Relaxed structures from a DFT study of an adatom of Cr on free-standing monolayer 2H-MoSe2

They can include metastable forms and reference structures, such as a clean host or a free molecule. Learned potentials proposed many of the starting structures, and made any amorphous part.

A slab (CrMo36Se72, charge +1, net moment 5 μB), relaxed in HSE06:
109
Lattice="19.6876 0 0 -9.8438 17.05 0 0 0 19" pbc="T T F"
Se 0.008 1.898 6.942
Se 3.285 1.9 6.926
Se 6.565 1.896 6.92
Se 9.843 1.896 6.921
Se 13.124 1.9 6.93
Se 16.4 1.899 6.944
Se -1.641 4.736 6.928
Se 1.647 4.736 6.927
Se 4.926 4.738 6.922
Se 8.204 4.737 6.921
Se 11.482 4.737 6.924
Se 14.759 4.737 6.929
Se -3.284 7.576 6.923
Se 0.001 7.576 6.923
Se 3.284 7.578 6.922
Se 6.564 7.577 6.921
Se 9.842 7.576 6.921
Se 13.122 7.578 6.921
Se -4.922 10.418 6.92
Se -1.639 10.418 6.92
Se 1.643 10.419 6.922
Se 4.923 10.417 6.923
Se 8.203 10.415 6.923
Se 11.483 10.416 6.921
Se -6.564 13.258 6.921
Se -3.28 13.261 6.92
Se 0.003 13.262 6.921
Se 3.285 13.262 6.925
Se 6.567 13.256 6.929
Se 9.842 13.253 6.927
Se -8.202 16.102 6.927
Se -4.922 16.104 6.922
Se -1.639 16.103 6.92
Se 1.643 16.105 6.924
Se 4.924 16.103 6.93
Se 8.205 16.093 6.944
Mo 3.283 0.002 8.576
Mo 6.564 0.001 8.571
Mo 9.843 0.001 8.573
Mo 13.126 0.002 8.579
Mo 4.928 2.844 8.574
Mo 8.204 2.843 8.572
Mo 11.479 2.843 8.577
Mo -1.638 2.851 8.584
Mo 1.66 2.851 8.586
Mo 14.749 2.852 8.589
Mo 0.003 5.683 8.577
Mo 3.287 5.687 8.575
Mo 6.565 5.684 8.573
Mo 9.842 5.684 8.574
Mo 13.12 5.688 8.577
Mo 16.403 5.683 8.578
Mo -1.641 8.524 8.572
Mo 1.642 8.525 8.573
Mo 4.924 8.524 8.573
Mo 8.203 8.522 8.574
Mo 11.482 8.523 8.573
Mo 14.763 8.525 8.572
Mo -3.281 11.366 8.57
Mo 0.001 11.367 8.571
Mo 3.283 11.365 8.574
Mo 6.562 11.36 8.577
Mo 9.845 11.359 8.576
Mo 13.124 11.364 8.572
Mo -8.203 14.204 8.577
Mo -4.922 14.208 8.571
Mo -1.639 14.209 8.57
Mo 1.643 14.209 8.574
Mo 4.925 14.207 8.58
Mo 8.205 14.187 8.588
Mo -9.835 17.045 8.584
Mo 6.557 17.045 8.585
Se 0.016 1.902 10.23
Se 3.302 1.896 10.229
Se 6.568 1.894 10.224
Se 9.838 1.894 10.225
Se 13.106 1.896 10.231
Se 16.395 1.903 10.231
Se 4.929 4.739 10.226
Se 8.203 4.736 10.224
Se 11.478 4.739 10.227
Se -1.64 4.751 10.23
Se 1.653 4.752 10.229
Se 14.754 4.754 10.231
Se -3.284 7.583 10.224
Se 0.001 7.583 10.224
Se 3.284 7.582 10.225
Se 6.564 7.576 10.225
Se 9.843 7.576 10.225
Se 13.122 7.583 10.225
Se -4.921 10.42 10.222
Se -1.64 10.42 10.221
Se 1.64 10.42 10.223
Se 4.919 10.414 10.226
Se 8.203 10.411 10.227
Se 11.488 10.414 10.225
Se 6.556 13.243 10.231
Se 9.855 13.242 10.23
Se -6.557 13.255 10.223
Se -3.279 13.26 10.22
Se 0 13.261 10.222
Se 3.279 13.258 10.226
Se -8.189 16.094 10.228
Se -4.916 16.101 10.222
Se -1.641 16.102 10.222
Se 1.636 16.102 10.225
Se 4.912 16.096 10.231
Se 8.206 16.086 10.231
Cr 18.051 0.946 12.08

A slab (CrMo36Se72, net moment 6 μB), relaxed in HSE06:
109
Lattice="19.6876 0 0 -9.8438 17.05 0 0 0 19" pbc="T T F"
Se 3.283 1.896 6.945
Se 6.562 1.895 6.933
Se 9.844 1.894 6.927
Se 13.126 1.895 6.933
Se 16.405 1.895 6.945
Se -1.641 4.729 6.943
Se 1.642 4.729 6.943
Se 4.922 4.735 6.933
Se 8.203 4.736 6.927
Se 11.485 4.736 6.927
Se 14.766 4.735 6.933
Se -3.28 7.577 6.93
Se 0 7.573 6.933
Se 3.281 7.577 6.93
Se 6.562 7.578 6.927
Se 9.844 7.578 6.927
Se 13.126 7.578 6.927
Se -4.922 10.42 6.93
Se -1.641 10.419 6.929
Se 1.641 10.419 6.929
Se 4.922 10.42 6.93
Se 8.204 10.42 6.933
Se 11.484 10.42 6.933
Se -6.569 13.264 6.943
Se -3.285 13.264 6.934
Se 0 13.261 6.929
Se 3.286 13.264 6.933
Se 6.57 13.264 6.943
Se 9.844 13.259 6.945
Se -4.928 16.107 6.943
Se -1.641 16.103 6.93
Se 1.642 16.103 6.93
Se 4.928 16.107 6.943
Se 0 1.883 6.973
Se -8.213 16.109 6.973
Se 8.214 16.108 6.973
Mo 0 0 8.636
Mo 3.295 0.016 8.602
Mo 6.568 0 8.584
Mo 9.844 0 8.579
Mo 13.12 0 8.584
Mo 16.394 0.015 8.602
Mo 1.661 2.845 8.602
Mo 4.928 2.845 8.588
Mo 8.206 2.843 8.579
Mo 11.482 2.843 8.579
Mo 14.76 2.845 8.588
Mo 18.027 2.845 8.602
Mo -3.284 5.687 8.584
Mo 0 5.683 8.591
Mo 3.284 5.687 8.584
Mo 6.565 5.685 8.579
Mo 9.844 5.683 8.576
Mo 13.123 5.685 8.579
Mo -4.922 8.525 8.579
Mo -1.641 8.525 8.58
Mo 1.641 8.525 8.58
Mo 4.922 8.525 8.579
Mo 8.203 8.522 8.579
Mo 11.485 8.522 8.579
Mo -6.56 11.362 8.584
Mo -3.281 11.366 8.58
Mo 0 11.367 8.579
Mo 3.281 11.366 8.58
Mo 6.56 11.362 8.584
Mo 9.844 11.36 8.588
Mo -4.922 14.208 8.591
Mo -1.64 14.208 8.58
Mo 1.64 14.208 8.58
Mo 4.922 14.208 8.591
Mo 8.21 14.189 8.602
Mo 11.478 14.189 8.602
Se 6.572 1.897 10.233
Se 9.844 1.895 10.229
Se 13.116 1.897 10.233
Se 4.929 4.743 10.233
Se 8.206 4.737 10.228
Se 11.482 4.737 10.228
Se 14.759 4.743 10.233
Se -1.648 4.75 10.242
Se 1.648 4.75 10.242
Se -3.283 7.582 10.231
Se 0 7.583 10.233
Se 3.283 7.582 10.231
Se 6.563 7.577 10.229
Se 9.844 7.575 10.228
Se 13.125 7.577 10.229
Se -4.918 10.416 10.231
Se -1.639 10.42 10.23
Se 1.64 10.42 10.23
Se 4.919 10.416 10.231
Se 8.201 10.41 10.233
Se 11.487 10.41 10.233
Se -6.554 13.247 10.242
Se 6.554 13.248 10.242
Se -3.277 13.258 10.233
Se 0 13.26 10.23
Se 3.277 13.258 10.233
Se -4.906 16.102 10.242
Se -1.636 16.102 10.231
Se 1.636 16.102 10.231
Se 4.906 16.102 10.242
Se 0 1.936 10.281
Se 3.303 1.907 10.256
Se 16.385 1.907 10.256
Se 9.844 13.237 10.256
Se -8.167 16.082 10.281
Se 8.168 16.082 10.281
Cr 0.001 0 12.073

A slab (CrMo36Se72, net moment 6 μB), relaxed in HSE06:
109
Lattice="19.6876 0 0 -9.8438 17.05 0 0 0 19" pbc="T T F"
Se 3.281 1.894 6.837
Se 6.563 1.892 6.831
Se 9.844 1.892 6.83
Se 13.126 1.894 6.837
Se 1.64 4.735 6.837
Se 4.921 4.735 6.83
Se 8.203 4.735 6.826
Se 11.486 4.735 6.83
Se 14.767 4.735 6.837
Se -3.279 7.572 6.84
Se -0.001 7.572 6.84
Se 3.28 7.579 6.83
Se 6.562 7.578 6.826
Se 9.845 7.578 6.827
Se 13.127 7.579 6.831
Se -4.921 10.42 6.834
Se -1.64 10.418 6.836
Se 1.64 10.42 6.834
Se 4.921 10.42 6.831
Se 8.204 10.42 6.83
Se 11.486 10.42 6.831
Se -6.566 13.265 6.84
Se -3.282 13.262 6.836
Se 0.002 13.262 6.836
Se 3.286 13.265 6.84
Se 6.563 13.262 6.838
Se 9.844 13.262 6.838
Se -4.927 16.104 6.84
Se -1.64 16.102 6.834
Se 1.647 16.104 6.84
Se -0.006 1.89 6.863
Se 16.413 1.89 6.863
Se -1.64 4.724 6.855
Se -8.213 16.108 6.855
Se 4.932 16.108 6.855
Se 8.203 16.11 6.863
Mo -0.001 0.001 8.521
Mo 3.281 0.004 8.495
Mo 6.563 0 8.484
Mo 9.844 0.001 8.484
Mo 13.126 0.004 8.495
Mo 16.408 0.001 8.521
Mo -1.64 2.84 8.521
Mo 1.652 2.848 8.486
Mo 4.927 2.842 8.482
Mo 8.204 2.842 8.479
Mo 11.481 2.842 8.482
Mo 14.755 2.848 8.486
Mo 0.004 5.681 8.495
Mo 3.284 5.687 8.482
Mo 6.564 5.684 8.477
Mo 9.843 5.684 8.477
Mo 13.123 5.687 8.482
Mo 16.403 5.681 8.495
Mo -4.922 8.525 8.484
Mo -1.64 8.525 8.488
Mo 1.642 8.525 8.484
Mo 4.923 8.525 8.479
Mo 8.203 8.523 8.477
Mo 11.484 8.525 8.479
Mo -6.562 11.366 8.484
Mo -3.281 11.367 8.485
Mo 0 11.367 8.485
Mo 3.282 11.366 8.484
Mo 6.561 11.362 8.482
Mo 9.846 11.363 8.482
Mo -4.922 14.208 8.488
Mo -1.64 14.208 8.485
Mo 1.641 14.208 8.488
Mo 4.926 14.206 8.495
Mo 8.204 14.196 8.486
Mo 11.481 14.206 8.495
Se 3.293 1.901 10.142
Se 6.567 1.896 10.132
Se 9.841 1.896 10.132
Se 13.114 1.901 10.141
Se 1.653 4.743 10.141
Se 4.927 4.739 10.129
Se 8.203 4.738 10.127
Se 11.48 4.739 10.129
Se 14.754 4.743 10.142
Se -3.284 7.581 10.138
Se 0.003 7.581 10.138
Se 3.285 7.58 10.132
Se 6.564 7.577 10.127
Se 9.843 7.577 10.128
Se 13.122 7.58 10.132
Se -4.922 10.419 10.134
Se -1.64 10.421 10.137
Se 1.642 10.419 10.134
Se 4.922 10.415 10.132
Se 8.203 10.413 10.129
Se 11.485 10.415 10.132
Se 6.563 13.247 10.142
Se 9.844 13.247 10.142
Se -6.561 13.257 10.138
Se -3.28 13.26 10.137
Se -0.001 13.26 10.137
Se 3.28 13.257 10.138
Se -4.917 16.103 10.138
Se -1.64 16.103 10.134
Se 1.637 16.103 10.138
Se 0.006 1.897 10.179
Se 16.401 1.897 10.179
Se -1.64 4.75 10.155
Se -8.191 16.096 10.155
Se 4.91 16.095 10.155
Se 8.203 16.096 10.18
Cr 18.047 0.948 12.174

A slab (CrMo36Se72, net moment 4 μB), relaxed in HSE06:
109
Lattice="19.6876 0 0 -9.8438 17.05 0 0 0 19" pbc="T T F"
Se 9.844 1.895 7.042
Se 8.204 4.736 7.042
Se 11.485 4.736 7.042
Se -3.28 7.579 7.042
Se 0.001 7.573 7.049
Se 3.282 7.579 7.042
Se 6.564 7.577 7.042
Se 9.844 7.577 7.042
Se 13.125 7.577 7.042
Se -4.92 10.419 7.042
Se -1.64 10.419 7.039
Se 1.641 10.419 7.039
Se 4.922 10.419 7.042
Se -3.285 13.264 7.049
Se 0.001 13.261 7.039
Se 3.286 13.263 7.049
Se -1.64 16.102 7.043
Se 1.641 16.102 7.043
Se 0.001 1.879 7.14
Se 3.286 1.897 7.076
Se 6.562 1.895 7.055
Se 13.127 1.895 7.055
Se 16.403 1.897 7.076
Se -1.643 4.731 7.067
Se 1.644 4.732 7.067
Se 4.922 4.735 7.055
Se 14.766 4.735 7.055
Se 8.204 10.419 7.055
Se 11.484 10.419 7.055
Se -6.568 13.261 7.066
Se 6.569 13.261 7.067
Se 9.844 13.254 7.075
Se -8.218 16.111 7.142
Se -4.926 16.108 7.067
Se 4.926 16.107 7.067
Se 8.219 16.11 7.142
Mo 3.325 0.028 8.74
Mo 9.844 0 8.692
Mo 16.364 0.027 8.741
Mo 4.931 2.846 8.715
Mo 8.209 2.844 8.695
Mo 11.48 2.844 8.695
Mo 14.758 2.846 8.715
Mo 1.686 2.867 8.741
Mo 18.003 2.866 8.74
Mo -3.284 5.697 8.703
Mo 0.001 5.689 8.712
Mo 3.285 5.697 8.703
Mo 6.568 5.686 8.695
Mo 9.844 5.683 8.691
Mo 13.121 5.686 8.695
Mo -4.921 8.525 8.692
Mo -1.641 8.529 8.693
Mo 1.642 8.529 8.693
Mo 4.922 8.525 8.692
Mo 8.203 8.519 8.695
Mo 11.485 8.519 8.695
Mo -6.552 11.357 8.703
Mo -3.278 11.364 8.693
Mo 0 11.367 8.689
Mo 3.279 11.364 8.693
Mo 6.553 11.357 8.703
Mo 9.844 11.356 8.715
Mo -4.917 14.205 8.712
Mo -1.637 14.207 8.693
Mo 1.638 14.207 8.693
Mo 4.918 14.205 8.712
Mo 8.206 14.155 8.74
Mo 11.483 14.155 8.74
Mo -3.268 17.046 8.703
Mo 3.269 17.046 8.703
Mo 0 0.004 8.815
Se 9.844 1.894 10.343
Se 8.208 4.738 10.343
Se 11.481 4.738 10.343
Se -3.283 7.591 10.347
Se 0 7.593 10.348
Se 3.284 7.591 10.347
Se 6.563 7.578 10.343
Se 9.844 7.573 10.343
Se 13.126 7.578 10.343
Se -4.911 10.411 10.347
Se -1.637 10.421 10.342
Se 1.638 10.421 10.342
Se 4.912 10.411 10.347
Se -3.268 13.254 10.348
Se 0 13.257 10.342
Se 3.269 13.254 10.348
Se -1.628 16.098 10.347
Se 1.629 16.098 10.347
Se 3.316 1.915 10.389
Se 6.582 1.895 10.351
Se 13.107 1.895 10.352
Se 16.373 1.915 10.389
Se 0.001 2 10.407
Se -1.656 4.774 10.368
Se 1.657 4.774 10.368
Se 4.933 4.752 10.352
Se 14.756 4.752 10.352
Se 8.195 10.402 10.351
Se 11.494 10.402 10.351
Se -6.537 13.228 10.368
Se 6.538 13.228 10.368
Se 9.844 13.219 10.389
Se 8.114 16.05 10.407
Se -8.113 16.05 10.407
Se -4.882 16.097 10.368
Se 4.883 16.097 10.368
Cr 0.001 0.001 11.961

A slab (CrMo36Se72, charge +2, net moment 4 μB), relaxed in HSE06:
109
Lattice="19.6876 0 0 -9.8438 17.05 0 0 0 19" pbc="T T F"
Se 0.005 1.886 6.975
Se 3.281 1.89 6.963
Se 6.562 1.897 6.954
Se 9.847 1.894 6.954
Se 13.124 1.89 6.964
Se 16.403 1.888 6.977
Se -1.642 4.727 6.959
Se 1.64 4.735 6.956
Se 4.926 4.735 6.954
Se 8.202 4.734 6.954
Se 11.483 4.737 6.955
Se 14.767 4.733 6.957
Se -3.284 7.579 6.954
Se 0.003 7.577 6.953
Se 3.283 7.577 6.956
Se 6.565 7.58 6.963
Se 9.843 7.578 6.965
Se 13.121 7.576 6.957
Se -4.926 10.423 6.962
Se -1.642 10.419 6.954
Se 1.645 10.425 6.96
Se 4.932 10.421 6.974
Se 8.203 10.417 6.984
Se 11.475 10.424 6.976
Se -6.569 13.266 6.976
Se -3.283 13.266 6.956
Se 0.004 13.264 6.956
Se 3.287 13.265 6.976
Se 6.569 13.267 7.017
Se 9.841 13.264 7.02
Se -8.203 16.104 6.983
Se -4.922 16.105 6.965
Se -1.641 16.103 6.955
Se 1.643 16.107 6.965
Se 4.925 16.102 6.984
Se 8.202 16.093 7.017
Mo 0.014 0.006 8.645
Mo 3.287 0.003 8.626
Mo 6.567 0.006 8.61
Mo 9.839 0.002 8.61
Mo 13.122 0.001 8.627
Mo 16.392 0.008 8.647
Mo -1.638 2.84 8.623
Mo 1.648 2.847 8.617
Mo 4.922 2.842 8.61
Mo 8.205 2.839 8.607
Mo 11.483 2.845 8.61
Mo 14.758 2.846 8.618
Mo -3.281 5.685 8.608
Mo -0.003 5.683 8.608
Mo 3.284 5.68 8.607
Mo 6.565 5.683 8.61
Mo 9.841 5.679 8.61
Mo 13.126 5.68 8.608
Mo -1.639 8.522 8.605
Mo 1.642 8.527 8.608
Mo 4.92 8.519 8.617
Mo 8.203 8.516 8.626
Mo 11.487 8.523 8.618
Mo 14.762 8.523 8.609
Mo 9.839 11.347 8.647
Mo -6.564 11.366 8.624
Mo -3.279 11.372 8.609
Mo -0.003 11.369 8.608
Mo 3.284 11.364 8.622
Mo 6.566 11.351 8.645
Mo -8.186 14.223 8.647
Mo -4.918 14.209 8.618
Mo -1.638 14.207 8.608
Mo 1.635 14.212 8.618
Mo 4.907 14.219 8.647
Mo 8.205 14.206 8.674
Se 0.014 1.918 10.279
Se 3.289 1.904 10.27
Se 6.565 1.899 10.262
Se 9.843 1.896 10.262
Se 13.115 1.903 10.271
Se 16.396 1.921 10.279
Se -1.642 4.742 10.265
Se 1.642 4.746 10.262
Se 4.925 4.736 10.261
Se 8.202 4.73 10.262
Se 11.483 4.738 10.262
Se 14.766 4.744 10.264
Se -3.28 7.58 10.259
Se 0.001 7.578 10.259
Se 3.275 7.57 10.262
Se 6.557 7.566 10.27
Se 9.85 7.564 10.269
Se 13.13 7.57 10.264
Se -4.913 10.415 10.264
Se -1.641 10.416 10.258
Se 1.633 10.417 10.264
Se 4.909 10.398 10.279
Se 8.201 10.391 10.293
Se 11.499 10.399 10.282
Se 6.515 13.235 10.305
Se 9.895 13.233 10.305
Se -6.536 13.257 10.281
Se -3.273 13.262 10.265
Se -0.005 13.259 10.265
Se 3.254 13.256 10.279
Se -8.182 16.119 10.293
Se -4.906 16.106 10.269
Se -1.641 16.102 10.262
Se 1.626 16.107 10.27
Se 4.902 16.115 10.293
Se 8.203 16.155 10.305
Cr 8.208 14.201 12.047

A slab (CrMo36Se72, charge -1, net moment 5 μB), relaxed in r2SCAN+rVV10:
109
Lattice="19.822 0 0 -9.911 17.1663 0 0 0 19" pbc="T T F"
Se 3.303 1.907 7.01
Se 6.604 1.907 6.994
Se 9.911 1.906 6.987
Se 13.216 1.907 6.994
Se 16.518 1.907 7.009
Se -1.652 4.758 7.006
Se 1.651 4.757 7.006
Se 4.955 4.765 6.994
Se 8.259 4.767 6.988
Se 11.562 4.767 6.987
Se 14.866 4.765 6.994
Se -3.304 7.627 6.99
Se -0.001 7.621 6.994
Se 3.303 7.627 6.991
Se 6.606 7.629 6.987
Se 9.91 7.628 6.987
Se 13.214 7.629 6.987
Se -4.958 10.49 6.99
Se -1.653 10.489 6.99
Se 1.651 10.489 6.99
Se 4.956 10.49 6.991
Se 8.26 10.491 6.994
Se 11.56 10.491 6.994
Se -6.616 13.356 7.006
Se -3.311 13.354 6.994
Se -0.001 13.351 6.99
Se 3.309 13.354 6.994
Se 6.615 13.356 7.006
Se 9.91 13.351 7.009
Se -4.965 16.216 7.006
Se -1.654 16.212 6.991
Se 1.652 16.212 6.991
Se 4.964 16.216 7.006
Se -0.001 1.887 7.051
Se -8.276 16.221 7.051
Se 8.274 16.221 7.051
Mo 9.91 0.001 8.644
Mo 8.261 2.86 8.644
Mo 11.56 2.861 8.644
Mo 6.609 5.723 8.644
Mo 9.91 5.721 8.641
Mo 13.212 5.723 8.644
Mo -1.652 8.582 8.645
Mo 1.65 8.582 8.646
Mo 4.956 8.581 8.644
Mo 8.258 8.58 8.644
Mo 11.563 8.579 8.644
Mo 14.864 8.581 8.644
Mo -3.304 11.444 8.645
Mo -0.001 11.443 8.644
Mo 3.303 11.444 8.646
Mo -1.653 14.304 8.645
Mo 1.652 14.303 8.646
Mo 3.315 0.014 8.674
Mo 6.611 0.001 8.651
Mo 13.21 0.001 8.651
Mo 16.506 0.014 8.674
Mo 1.67 2.863 8.674
Mo 4.961 2.864 8.656
Mo 14.86 2.863 8.655
Mo 18.151 2.863 8.674
Mo -0.001 5.72 8.658
Mo 3.307 5.724 8.651
Mo 16.514 5.724 8.65
Mo 6.606 11.439 8.651
Mo 9.91 11.437 8.655
Mo 13.214 11.438 8.65
Mo -4.957 14.305 8.658
Mo 4.955 14.304 8.658
Mo 8.266 14.286 8.674
Mo 11.555 14.286 8.674
Mo 9.91 17.164 8.726
Se 3.325 1.919 10.333
Se 6.616 1.91 10.305
Se 9.911 1.907 10.3
Se 13.205 1.91 10.305
Se 16.496 1.919 10.333
Se -1.661 4.786 10.316
Se 1.659 4.786 10.316
Se 4.963 4.774 10.305
Se 8.261 4.769 10.298
Se 11.559 4.769 10.298
Se 14.858 4.774 10.305
Se -3.307 7.634 10.301
Se -0.001 7.633 10.304
Se 3.305 7.634 10.301
Se 6.607 7.629 10.3
Se 9.91 7.625 10.298
Se 13.214 7.628 10.3
Se -4.953 10.485 10.301
Se -1.651 10.49 10.299
Se 1.65 10.49 10.299
Se 4.951 10.485 10.301
Se 8.257 10.48 10.305
Se 11.563 10.48 10.305
Se -6.596 13.334 10.315
Se -3.3 13.348 10.304
Se -0.001 13.349 10.299
Se 3.299 13.348 10.304
Se 6.595 13.334 10.316
Se 9.91 13.325 10.332
Se -4.936 16.21 10.316
Se -1.647 16.211 10.301
Se 1.646 16.211 10.301
Se 4.935 16.209 10.316
Se -0.001 1.968 10.371
Se -8.206 16.18 10.37
Se 8.203 16.18 10.37
Cr 9.91 17.164 12.013

A slab (CrMo36Se72, charge -1, net moment 5 μB), relaxed in r2SCAN+rVV10:
109
Lattice="19.822 0 0 -9.911 17.1663 0 0 0 19" pbc="T T F"
Se 3.305 1.907 7.011
Se 6.606 1.908 6.996
Se 9.911 1.906 6.99
Se 13.217 1.908 6.996
Se 16.518 1.907 7.011
Se -1.651 4.759 7.007
Se 1.652 4.759 7.007
Se 4.956 4.766 6.996
Se 8.26 4.768 6.99
Se 11.563 4.768 6.99
Se 14.867 4.766 6.996
Se -3.304 7.628 6.993
Se 0 7.622 6.996
Se 3.304 7.628 6.992
Se 6.607 7.629 6.989
Se 9.911 7.629 6.99
Se 13.215 7.629 6.99
Se -4.956 10.491 6.993
Se -1.652 10.49 6.992
Se 1.652 10.49 6.992
Se 4.957 10.491 6.992
Se 8.262 10.491 6.996
Se 11.561 10.491 6.996
Se -6.615 13.356 7.007
Se -3.309 13.355 6.996
Se 0 13.352 6.992
Se 3.31 13.355 6.996
Se 6.616 13.356 7.007
Se 9.911 13.351 7.011
Se -4.963 16.217 7.007
Se -1.653 16.213 6.993
Se 1.653 16.213 6.992
Se 4.964 16.217 7.007
Se 0 1.889 7.052
Se -8.275 16.221 7.051
Se 8.276 16.222 7.052
Mo 9.911 0.001 8.646
Mo 8.262 2.861 8.646
Mo 11.56 2.861 8.646
Mo 6.61 5.724 8.646
Mo 9.911 5.722 8.644
Mo 13.213 5.724 8.646
Mo -4.956 8.582 8.646
Mo -1.651 8.583 8.647
Mo 1.652 8.583 8.647
Mo 4.957 8.582 8.645
Mo 8.259 8.58 8.646
Mo 11.564 8.58 8.646
Mo -3.303 11.444 8.647
Mo 0 11.444 8.645
Mo 3.304 11.445 8.647
Mo -1.652 14.305 8.647
Mo 1.653 14.305 8.647
Mo 0.001 0 8.726
Mo 3.316 0.014 8.675
Mo 6.612 0.002 8.652
Mo 13.211 0.002 8.652
Mo 16.506 0.015 8.675
Mo 1.671 2.864 8.675
Mo 4.962 2.864 8.657
Mo 14.861 2.864 8.657
Mo 18.151 2.864 8.675
Mo -3.307 5.725 8.652
Mo 0 5.721 8.659
Mo 3.308 5.725 8.652
Mo -6.606 11.439 8.652
Mo 6.607 11.439 8.652
Mo 9.911 11.437 8.657
Mo -4.956 14.305 8.659
Mo 4.957 14.305 8.659
Mo 8.266 14.287 8.675
Mo 11.557 14.287 8.675
Se 3.326 1.919 10.333
Se 6.617 1.91 10.307
Se 9.911 1.907 10.301
Se 13.206 1.91 10.307
Se 16.497 1.919 10.334
Se -1.66 4.786 10.317
Se 1.661 4.786 10.317
Se 4.963 4.774 10.306
Se 8.262 4.77 10.3
Se 11.56 4.77 10.3
Se 14.859 4.774 10.307
Se -3.306 7.634 10.303
Se 0.001 7.634 10.305
Se 3.306 7.634 10.303
Se 6.608 7.629 10.301
Se 9.911 7.626 10.3
Se 13.215 7.629 10.301
Se -4.952 10.486 10.303
Se -1.65 10.491 10.301
Se 1.651 10.491 10.301
Se 4.953 10.486 10.303
Se 8.258 10.481 10.307
Se 11.565 10.481 10.307
Se -6.595 13.335 10.317
Se -3.299 13.349 10.305
Se 0.001 13.35 10.301
Se 3.3 13.349 10.305
Se 6.596 13.335 10.317
Se 9.911 13.326 10.333
Se -4.935 16.21 10.317
Se -1.646 16.212 10.303
Se 1.647 16.212 10.303
Se 4.936 16.21 10.317
Se 0.001 1.97 10.369
Se -8.205 16.181 10.369
Se 8.205 16.181 10.369
Cr 0 -0.001 12.011

A slab (CrMo36Se72, charge -1, net moment 7 μB), relaxed in r2SCAN+rVV10:
109
Lattice="19.822 0 0 -9.911 17.1663 0 0 0 19" pbc="T T F"
Se 3.309 1.907 6.926
Se 6.609 1.905 6.921
Se 9.91 1.905 6.921
Se 13.212 1.908 6.923
Se -1.651 4.756 6.949
Se 1.653 4.772 6.926
Se 4.957 4.768 6.921
Se 8.26 4.768 6.919
Se 11.562 4.769 6.922
Se 14.865 4.772 6.924
Se -3.302 7.625 6.93
Se -0.001 7.624 6.931
Se 3.303 7.632 6.922
Se 6.606 7.629 6.919
Se 9.911 7.629 6.919
Se 13.216 7.633 6.921
Se -4.954 10.491 6.925
Se -1.651 10.49 6.927
Se 1.65 10.491 6.925
Se 4.953 10.489 6.921
Se 8.26 10.489 6.919
Se 11.565 10.489 6.92
Se 6.605 13.348 6.922
Se 9.915 13.348 6.924
Se -6.608 13.354 6.928
Se -3.304 13.352 6.926
Se 0.002 13.352 6.927
Se 3.308 13.356 6.929
Se -8.27 16.218 6.946
Se -4.959 16.212 6.929
Se -1.651 16.212 6.925
Se 1.657 16.214 6.93
Se 4.969 16.219 6.948
Se -0.002 1.903 6.956
Se 16.523 1.907 6.96
Se 8.262 16.218 6.956
Mo 0.004 -0.001 8.618
Mo 3.306 0.002 8.589
Mo 6.608 0 8.579
Mo 9.91 0 8.58
Mo 13.215 0.007 8.589
Mo -1.647 2.861 8.619
Mo 1.671 2.871 8.577
Mo 4.963 2.861 8.577
Mo 8.26 2.862 8.576
Mo 11.558 2.861 8.577
Mo 14.845 2.874 8.578
Mo 0.005 5.721 8.591
Mo 3.308 5.726 8.578
Mo 6.61 5.723 8.575
Mo 9.909 5.723 8.575
Mo 13.212 5.728 8.577
Mo 16.512 5.721 8.59
Mo -4.956 8.584 8.58
Mo -1.652 8.584 8.584
Mo 1.653 8.584 8.58
Mo 4.956 8.583 8.576
Mo 8.259 8.581 8.574
Mo 11.562 8.582 8.575
Mo -6.608 11.443 8.579
Mo -3.303 11.445 8.581
Mo 0 11.445 8.581
Mo 3.304 11.443 8.579
Mo 6.606 11.439 8.576
Mo 9.914 11.438 8.576
Mo -8.259 14.302 8.588
Mo -4.954 14.304 8.583
Mo -1.651 14.305 8.581
Mo 1.652 14.305 8.583
Mo 4.96 14.302 8.589
Mo 8.259 14.283 8.575
Mo 6.61 17.165 8.618
Se 3.32 1.913 10.239
Se 6.611 1.908 10.233
Se 9.908 1.908 10.233
Se 13.2 1.915 10.242
Se 1.665 4.777 10.241
Se 4.961 4.77 10.23
Se 8.26 4.77 10.23
Se 11.558 4.771 10.23
Se 14.853 4.778 10.242
Se -3.306 7.634 10.239
Se 0.003 7.633 10.238
Se 3.307 7.632 10.233
Se 6.608 7.629 10.23
Se 9.91 7.628 10.23
Se 13.212 7.633 10.233
Se -4.956 10.491 10.234
Se -1.651 10.493 10.237
Se 1.652 10.491 10.235
Se 4.956 10.487 10.232
Se 8.26 10.486 10.229
Se 11.563 10.486 10.233
Se -6.604 13.347 10.238
Se 3.304 13.348 10.237
Se 6.607 13.335 10.24
Se 9.913 13.335 10.238
Se -3.302 13.351 10.237
Se 0 13.351 10.237
Se -4.95 16.211 10.237
Se -1.651 16.213 10.235
Se 1.649 16.213 10.237
Se 0.027 1.918 10.282
Se 16.494 1.922 10.277
Se -1.651 4.784 10.257
Se -8.245 16.203 10.256
Se 4.944 16.204 10.255
Se 8.263 16.183 10.278
Cr 18.16 0.949 12.081
